Relaxed structures: amorphous Si56Zr24Al20 oxynitride with 50% N

A learned potential made each cell by melting and quenching, and DFT then relaxed it at 0 K.

A cell of the glass, with its volume free (Al8N30O29Si22Zr9), relaxed in r2SCAN+rVV10:
98
Lattice="10.4702 0 0 0 10.4702 0 0 0 10.4702" pbc="T T T"
N 7.422 4.49 0.105
O 6.922 9.273 0.116
O 10.194 8.63 0.34
O 3.087 6.313 0.621
O 8.58 2.366 0.815
O 7.958 6.794 0.825
Si 4.491 2.762 0.962
Zr 0.799 7.05 0.951
Si 9.846 1.378 1.114
Al 2.775 9.253 1.1
O 4.566 9.277 1.18
Si 8.529 5.323 1.325
O 1.762 0.111 1.407
N 10.18 5.086 1.371
Si 1.025 3.984 1.504
N 4.853 4.416 1.496
Zr 8.514 8.857 1.477
O 6.107 2.362 1.598
Si 6.502 4.014 1.552
N 0.575 2.368 1.935
Si 3.653 5.523 1.937
N 9.093 0.277 2.141
N 3.492 2.024 2.085
Si 1.897 1.383 2.356
O 2.236 8.188 2.4
N 2.199 4.768 2.602
N 7.582 4.705 2.667
O 9.704 7.492 2.714
N 7.243 9.271 3.125
Zr 7.435 1.03 3.196
N 4.248 6.576 3.189
Zr 5.227 8.932 3.191
Si 3.901 1.602 3.7
Si 2.881 7.552 3.758
N 5.144 0.465 3.858
N 2.293 1.07 4.005
Al 8.713 4.14 4.115
Si 1.622 5.065 4.197
O 1.521 6.786 4.299
O 8.146 2.497 4.369
N 0.037 4.561 4.432
O 4.151 2.828 4.732
Zr 5.987 5.9 4.725
Zr 9.825 6.882 4.683
N 3.656 8.638 4.746
O 6.483 7.856 4.815
Si 7.654 9.092 4.847
N 8.103 5.645 5.119
N 7.349 0.22 5.305
Si 1.841 0.807 5.61
O 6.083 4.111 5.608
N 9.091 8.612 5.575
N 2.29 4.832 5.722
O 0.86 10.007 5.699
Al 5.517 0.243 5.752
Si 4.968 3.068 6.118
O 1.15 2.137 6.295
Al 0.646 4.019 6.266
N 4.597 6.481 6.272
Si 4.239 8.166 6.282
O 3.231 0.441 6.529
O 9.186 3.594 6.572
O 5.412 9.217 6.626
Zr 7.892 1.847 6.659
Si 8.577 5.171 6.72
Si 10.038 9.614 6.658
N 5.601 1.708 6.825
Si 3.454 5.353 6.807
N 10.033 6.047 6.882
N 9.455 0.669 7.236
O 4.078 3.851 7.268
O 3.224 8.481 7.614
O 7.377 5.244 7.821
O 1.353 3.849 8.038
N 0.117 8.709 7.979
Si 3.281 10.129 8.045
Si 10.055 7.129 8.224
Zr 0.282 1.812 8.327
O 3.181 5.689 8.447
O 1.872 0.304 8.636
Al 5.515 1.65 8.744
O 8.458 7.415 8.704
N 7.289 2.136 8.763
Al 3.06 3.868 9.088
N 4.676 10.381 9.069
N 9.7 3.453 9.21
Si 0.504 4.55 9.397
Zr 7.009 6.44 9.396
N 0.376 6.245 9.459
Al 3.278 7.175 9.467
O 5.118 7.626 9.589
Al 0.736 9.528 9.552
N 4.353 2.728 9.759
Si 8.179 3.061 9.823
O 10.346 0.729 10.115
N 2.167 8.459 10.105
Si 5.38 9.23 10.12
N 1.756 3.973 10.435

A cell of the glass, with its volume free (Al8N30O31Si22Zr10), relaxed in r2SCAN+rVV10:
101
Lattice="10.6556 0 0 0 10.6556 0 0 0 10.6556" pbc="T T T"
Al 5.805 9.682 0.268
O 7.591 1.994 0.372
N 9.87 3.759 0.36
O 9.176 6.569 0.589
N 0.572 0.437 0.787
O 4.684 3.009 0.829
O 6.498 8.136 0.755
Si 9.777 7.976 1.084
Al 2.343 0.245 1.324
Zr 9.803 1.761 1.342
N 4.289 6.351 1.305
O 7.046 5.531 1.387
O 5.902 0.13 1.656
Zr 8.81 4.935 1.946
O 0.521 7.675 1.867
Al 6.958 1.653 2.025
O 8.786 8.644 2.202
O 3.194 1.418 2.394
Si 4.145 2.768 2.351
N 2.949 9.57 2.427
O 8.48 0.561 2.469
Zr 6.128 7.036 2.487
O 8.185 2.967 2.594
O 0.537 5.151 2.576
Si 3.75 5.56 2.719
N 3.066 3.988 2.792
O 0.05 2.525 2.961
Si 0.983 6.659 3.047
N 5.544 2.207 3.232
Al 1.348 3.711 3.316
N 2.636 6.736 3.324
Si 8.847 9.828 3.32
Zr 4.599 10.61 3.258
O 4.912 8.493 3.529
N 5.174 5.493 3.644
Si 3.222 8.327 3.554
O 10.337 9.922 3.914
N 8.876 4.919 3.999
O 7.317 7.236 4.079
Zr 9.119 2.943 4.482
O 0.31 7.009 4.461
N 7.73 9.829 4.604
Si 5.63 2.11 4.962
O 1.155 3.408 5.056
O 2.902 8.777 5.081
N 4.641 0.739 5.258
Si 5.379 5.211 5.252
N 7.29 1.962 5.482
Si 8.452 5.608 5.485
Al 0.241 10.232 5.517
N 1.696 0.653 5.607
N 5.133 3.567 5.848
Zr 7.257 8.114 5.833
Si 7.845 0.342 5.861
N 6.844 5.553 6.058
Si 0.06 7.101 6.059
Si 1.537 2.247 6.173
O 4.315 6.014 6.168
N 9.05 7.058 6.2
Si 3.303 0.585 6.322
N 9.493 0.621 6.297
N 9.056 4.206 6.373
O 0.668 8.614 6.485
Al 2.491 8.646 6.761
N 0.807 5.711 6.92
N 3.047 2.156 7.016
O 5.43 8.175 7.009
O 7.032 10.128 6.99
Si 10.522 4.271 7.174
N 0.363 2.629 7.339
Si 4.216 3.301 7.289
Zr 7.088 3.796 7.322
Si 4.581 6.865 7.538
N 3.278 10.099 7.563
Si 9.861 1.41 7.788
N 2.93 7.246 7.862
O 3.175 4.439 7.976
Si 2.094 5.786 8.101
Al 6.144 9.284 8.344
N 5.4 2.714 8.468
N 8.529 2.263 8.564
O 7.335 8.008 8.726
O 10.503 0.297 8.801
O 10.273 4.444 8.837
N 5.11 6.244 9.033
N 7.628 4.686 9.137
Si 3.256 10.027 9.264
Al 6.869 1.68 9.43
O 6.499 10.629 9.544
Si 8.888 3.698 9.556
N 4.528 8.988 9.746
O 1.79 9.292 9.708
N 1.682 5.782 9.78
Zr 3.592 2.616 9.895
Zr 6.968 6.54 9.956
Si 0.384 10.089 10.079
Si 0.724 4.431 10.196
N 3.264 0.714 10.313
Zr 3.593 7.06 10.258
O 1.722 3.186 10.406
O 9.963 8.931 10.448

A cell of the glass, with its volume free (Al8N30O29Si22Zr9), relaxed in r2SCAN+rVV10:
98
Lattice="10.6266 0 0 0 10.6266 0 0 0 10.6266" pbc="T T T"
Zr 4.347 2.39 0.258
N 4.922 9.075 0.334
Zr 2.683 9.864 0.402
N 6.094 1.125 0.502
Al 10.599 1.786 0.588
O 7.002 7.413 0.67
N 8.86 1.5 1.034
Si 0.153 5.091 1.22
O 2.333 8.163 1.197
Si 5.296 10.475 1.234
O 0.851 0.268 1.384
N 7.282 3.865 1.374
O 4.329 6.143 1.435
N 10.381 3.472 1.529
N 3.747 0.592 1.595
O 9.467 6.086 1.709
Si 8.717 3.011 1.805
N 3.835 3.565 1.834
N 1.593 5.732 2.026
Zr 5.691 7.81 2.166
Si 3.209 5.073 2.277
Si 1.54 7.446 2.432
N 0.074 8.397 2.472
O 5.66 9.843 2.727
Si 0.243 10.079 2.736
Zr 5.761 3.633 3.027
Al 9.306 7.276 3.008
O 9.451 0.079 3.179
O 7.54 7.475 3.299
O 8.362 2.622 3.388
Zr 3.894 0.659 3.744
N 3.759 5.157 3.893
N 2.418 7.686 3.912
Si 9.096 1.371 4.104
N 1.272 10.366 4.152
N 5.205 2.089 4.289
N 5.27 7.439 4.345
O 6.586 4.704 4.414
Si 3.747 6.735 4.615
O 2.461 2.031 4.653
N 9.842 6.851 4.666
O 10.449 1.861 4.84
O 0.975 4.622 4.829
Si 6.871 7.474 4.854
Si 2.04 9.043 4.956
O 8.055 0.794 5.136
Si 1.204 1.154 5.278
N 3.513 9.799 5.257
Zr 2.777 4 5.418
O 9.039 4.427 5.441
Si 10.327 5.386 5.412
O 7.722 8.762 5.498
Si 7.482 4.721 5.765
O 5.933 10.316 5.884
O 7.375 6.394 6.039
N 3.169 6.401 6.229
Si 7.524 10.415 6.248
Zr 5.452 2.155 6.412
Zr 9.588 7.888 6.368
N 1.107 8.547 6.376
Si 4.533 9.88 6.598
Si 1.604 6.907 6.798
N 4.068 3.527 6.905
N 7.029 3.568 6.884
N 1.353 1.201 7.027
N 0.083 6.106 6.95
O 8.797 9.854 7.229
N 4.192 0.659 7.443
O 7.18 1.069 7.41
O 9.534 2.452 7.426
O 4.704 8.553 7.486
Si 7.969 2.508 7.811
N 1.361 3.841 7.804
Al 3.857 7.11 7.911
Si 0.43 2.425 7.99
Si 2.669 0.739 8.139
Al 3.074 3.574 8.409
N 2.059 7.088 8.455
Al 1.102 8.698 8.492
O 7.393 8.238 8.84
Si 8.618 9.325 8.798
Al 1.212 5.385 8.901
N 9.97 8.33 8.961
N 2.17 10.033 9.07
O 3.028 1.984 9.292
O 4.909 6.721 9.284
O 0.368 1.882 9.532
N 7.711 2.619 9.473
O 7.74 5.322 9.597
O 2.873 4.824 9.682
O 8.193 10.511 9.754
Al 5.985 8.025 9.87
N 5.36 3.942 10.023
N 0.017 5.583 10.222
Zr 8.949 6.7 10.247
Si 7.035 3.995 10.267
Al 4.388 5.43 10.362
Si 7.699 1.247 10.511

A cell of the glass, with its volume free (Al8N30O31Si22Zr10), relaxed in r2SCAN+rVV10:
101
Lattice="10.5144 0 0 0 10.5144 0 0 0 10.5144" pbc="T T T"
N 5.108 8.318 0.139
N 4.034 0.351 0.17
Si 2.262 6.816 0.223
N 7.841 7.683 0.275
N 0.766 6.006 0.412
Si 0.951 9.678 0.441
N 2.364 8.609 0.529
N 10.074 8.828 0.539
O 6.81 0.099 0.848
Zr 4.311 4.455 0.891
O 6.177 5.39 1.063
Al 6.652 8.907 1.085
O 2.734 2.211 1.341
N 3.465 6.213 1.304
O 9.187 2.116 1.51
O 0.963 0.277 1.672
O 8.689 5.291 1.674
Zr 9.64 7.034 1.704
Si 3.693 0.915 1.788
Zr 0.689 2.557 2.015
O 5.122 1.409 2.314
Si 7.22 4.955 2.261
Zr 3.85 8.007 2.423
O 5.982 8.324 2.604
N 7.065 3.288 2.753
N 4.459 3.881 2.892
Si 8.478 2.374 2.983
N 3.149 10.364 3.002
O 1.56 4.265 3.086
O 2.125 7.666 3.196
O 8.619 8.257 3.212
Si 5.559 2.642 3.302
Si 1.395 10.461 3.308
O 9.754 3.51 3.481
O 10.347 6.224 3.508
O 6.954 5.856 3.564
Al 7.099 7.558 3.716
Si 3.124 4.32 3.805
N 1.06 1.524 3.853
N 8.289 1.017 3.962
Si 0.193 4.744 4.053
N 0.446 9.336 4.096
O 3.312 5.809 4.456
O 4.37 8.716 4.478
Al 4.209 0.055 4.703
N 5.587 1.71 4.833
Zr 1.033 7.471 4.794
N 3.007 3.137 4.971
Zr 9.074 9.697 4.978
Si 7.336 1.502 5.32
Si 1.853 1.931 5.293
O 7.809 3.102 5.512
N 6.832 7.987 5.485
N 0.665 5.167 5.605
O 2.892 0.725 5.724
O 5.505 4.62 5.705
Si 5.232 8.415 5.856
Al 4.139 5.701 5.983
Si 6.978 4.217 6.317
N 9.466 7.738 6.262
O 5.04 9.987 6.326
O 10.461 10.5 6.389
N 7.774 0.396 6.496
Zr 4.362 2.761 6.497
O 7.877 5.522 6.545
O 1.118 2.623 6.632
Si 7.86 7.196 6.625
N 4.396 7.294 6.812
Si 1.358 4.26 6.883
N 1.554 7.786 6.933
N 3.134 4.614 7.145
Al 0.059 6.562 7.422
O 6.35 3.254 7.526
Si 3.056 7.778 7.789
Zr 0.376 9.415 7.812
Al 4.532 0.092 7.896
N 3.689 1.752 8.126
O 7.187 7.386 8.113
Si 7.742 0.412 8.194
N 0.558 4.948 8.226
N 3.375 9.304 8.493
O 8.769 9.627 8.682
N 6.129 0.283 8.786
Si 3.531 5.084 8.754
O 10.04 7.556 8.814
O 8.488 1.571 9.042
N 2.958 6.681 9.117
Al 6.442 3.602 9.266
N 5.155 4.968 9.253
O 1.1 0.1 9.581
Zr 2.422 1.913 9.661
O 8.001 4.049 9.819
Zr 6.19 6.764 9.761
Si 9.019 8.406 9.795
N 2.679 4.089 9.865
Si 0.936 4.611 9.884
Si 3.766 9.2 10.145
Al 9.076 2.731 10.189
Si 5.796 0.849 10.352
O 5.669 2.49 10.42
N 0.405 3.031 10.366

A cell of the glass, with its volume free (Al7N29O29Si22Zr9), relaxed in r2SCAN+rVV10:
96
Lattice="10.4308 0 0 0 10.4308 0 0 0 10.4308" pbc="T T T"
O 2.831 6.063 0.021
N 1.7 0.819 0.108
Si 1.21 6.282 0.22
Al 9.682 4.752 0.284
N 1.085 7.976 0.269
N 9.984 2.902 0.539
O 9.459 9.821 0.517
Si 8.353 2.317 0.645
O 6.457 10.082 0.66
N 5.212 4.765 0.786
Zr 4.092 2.908 1.031
Al 2.779 8.378 1.023
Si 6.897 5.011 1.139
Si 3.867 5.695 1.236
O 7.482 3.499 1.42
N 0.459 5.455 1.475
Zr 5.973 7.965 1.615
Si 1.952 0.675 1.728
Si 6.528 0.501 2.054
N 8.184 1.18 2.091
N 5.247 1.579 2.103
N 3.954 7.226 2.067
O 2.881 9.828 2.113
Al 9.49 10.217 2.169
O 2.658 2.02 2.335
O 3.093 4.675 2.282
N 6.932 6.207 2.479
O 0.576 0.666 2.622
Zr 0.927 3.916 2.847
O 9.329 8.84 3.137
N 6.205 9.57 3.052
O 9.447 3.385 3.303
Si 8.601 2.068 3.632
Zr 4.114 0.586 3.695
Zr 2.878 6.553 3.912
O 1.178 7.622 3.962
Si 7.472 6.289 4.128
O 7.175 2.23 4.34
Si 10.042 7.996 4.312
Si 0.819 1.105 4.441
O 1.668 5.095 4.411
O 9.028 6.692 4.37
N 9.516 0.924 4.546
N 1.329 2.684 4.544
N 2.252 0.17 4.615
Si 6.23 9.159 4.698
O 4.263 2.349 4.79
O 6.387 7.488 4.813
O 4.421 4.99 4.875
N 4.865 9.904 5.311
Zr 5.928 3.288 5.409
N 7.218 5.075 5.368
O 7.432 9.814 5.537
Zr 2.699 3.701 5.576
O 3.608 7.224 5.649
N 9.968 8.906 5.795
Si 8.944 10.299 5.792
Si 2.51 0.262 6.275
Zr 5.391 6.122 6.512
O 0.936 0.832 6.551
Al 5.265 0.287 6.867
Si 8.189 5.118 6.865
O 9.781 5.445 6.907
Si 3.038 7.641 7.148
N 6.185 1.882 7.151
O 4.732 4.119 7.184
Al 0.68 8.599 7.183
N 2.542 9.261 7.172
N 8.842 0.836 7.251
N 3.513 1.262 7.257
O 1.772 4.292 7.257
O 8.149 3.559 7.403
N 1.499 6.98 7.443
Si 0.78 5.484 7.679
N 7.245 6.235 7.737
Si 10.403 0.791 7.902
Si 7.755 2.042 7.873
Al 4.628 2.56 8.007
N 4.471 7.256 7.973
N 5.537 9.86 8.421
O 0.425 2.15 8.635
N 0.378 9.736 8.625
Si 5.13 8.345 9.113
Zr 2.974 10.389 9.07
Si 7.708 6.783 9.319
O 9.083 7.75 9.292
O 0.42 5.436 9.354
N 7.614 1.808 9.6
Al 6.155 0.63 9.662
O 4.669 1.832 9.673
Si 10.187 8.81 9.952
Si 0.985 2.355 10.147
N 6.354 7.58 10.052
N 3.869 8.938 10.134
O 2.276 3.313 10.365
N 8.041 5.465 10.364

A cell of the glass, with its volume free (Al8N30O31Si22Zr10), relaxed in r2SCAN+rVV10:
101
Lattice="10.6324 0 0 0 10.6324 0 0 0 10.6324" pbc="T T T"
Si 1.02 2.642 0.242
O 2.039 1.318 0.315
O 4.583 5.581 0.323
Si 7.884 3.322 0.397
O 0.993 9.546 0.383
O 6.337 3.95 0.603
N 1.986 6.213 0.627
Al 9.793 9.303 0.647
O 6.969 7.163 0.654
Si 0.254 6.309 0.974
O 9.995 7.637 0.999
Al 7.206 0.562 1.095
O 6.151 9.697 1.116
Si 3.453 6.027 1.377
Al 2.025 10.466 1.422
O 3.793 10.44 1.454
N 8.769 10.441 1.627
O 5.85 1.599 1.824
N 0.89 3.222 1.839
N 8.568 3.321 1.94
O 3.939 7.536 1.963
Zr 5.248 3.86 2.247
O 3.538 2.348 2.322
Zr 6.23 7.936 2.313
Si 4.491 0.931 2.432
Si 10.062 3.945 2.549
O 3.595 4.953 2.592
N 10.544 5.622 2.564
Si 1.943 2.39 2.827
O 1.462 0.798 2.868
O 6.221 5.946 2.917
O 2.084 9.132 2.995
Si 8.607 10.236 3.27
Si 3.255 8.07 3.429
Al 8.049 2.701 3.737
N 7.56 8.81 3.693
O 10.007 9.752 3.897
N 7.733 0.863 4.026
N 4.546 0.677 4.071
N 9.838 3.316 4.114
N 6.285 3.633 4.063
Al 1.033 10.129 4.058
Al 0.672 6.187 4.197
O 2.376 6.891 4.173
N 4.73 8.514 4.155
O 1.993 2.741 4.408
Si 6.342 5.308 4.429
Zr 6.187 10.431 4.96
Si 0.546 3.332 5.15
O 5.082 6.089 5.221
N 7.711 5.842 5.312
O 10.542 7.525 5.265
Zr 8.33 7.809 5.264
N 1.041 4.925 5.505
Zr 4.191 2.075 5.606
Si 4.96 7.714 5.651
N 1.185 9.998 5.876
Zr 2.835 5.664 6.215
N 0.154 2.052 6.265
N 6.407 8.415 6.332
N 4.025 4.038 6.378
Si 0.261 8.69 6.428
N 5.841 1.179 6.48
O 8.234 3.45 6.513
N 3.624 7.668 6.672
O 9.193 9.116 6.703
Si 7.829 5.034 6.825
Si 1.274 0.807 6.852
N 2.834 1.449 6.934
Si 9.461 2.602 7.194
Si 5.078 4.178 7.62
O 9.082 5.692 7.634
N 6.401 5.13 7.774
O 8.705 1.406 8.021
N 0.362 8.2 8.059
Si 6.49 8.407 8.075
O 10.203 3.568 8.26
Zr 6.411 1.262 8.436
N 2.761 5.959 8.449
Si 3.608 7.458 8.353
Si 9.331 8.64 8.382
N 1.017 0.515 8.529
O 7.948 7.73 8.5
O 4.926 3.007 8.708
N 6.433 9.933 8.801
Zr 2.938 1.862 8.979
Si 9.57 4.878 9.003
N 5.245 7.593 8.974
O 2.971 8.776 9.233
Al 1.234 9.39 9.223
Al 9.915 0.842 9.262
O 4.532 0.754 9.574
N 9.385 9.773 9.575
Si 1.817 5.293 9.744
N 2.014 3.579 9.809
N 8.21 4.521 9.897
N 0.096 5.558 9.996
Zr 6.43 5.776 10.031
Zr 4.877 9.515 10.14
O 7.471 1.783 10.424
O 10.194 2.098 10.442
